Relaxed crystal structures

Nb3V (Fm-3m), relaxed in r2SCAN:
{"group": "Fm-3m", "cell": {"a": 6.506}, "sites": [["V", "4a", 0, 0, 0], ["Nb", "4b", 0.5, 0.5, 0.5], ["Nb", "8c", 0.25, 0.25, 0.25]]}
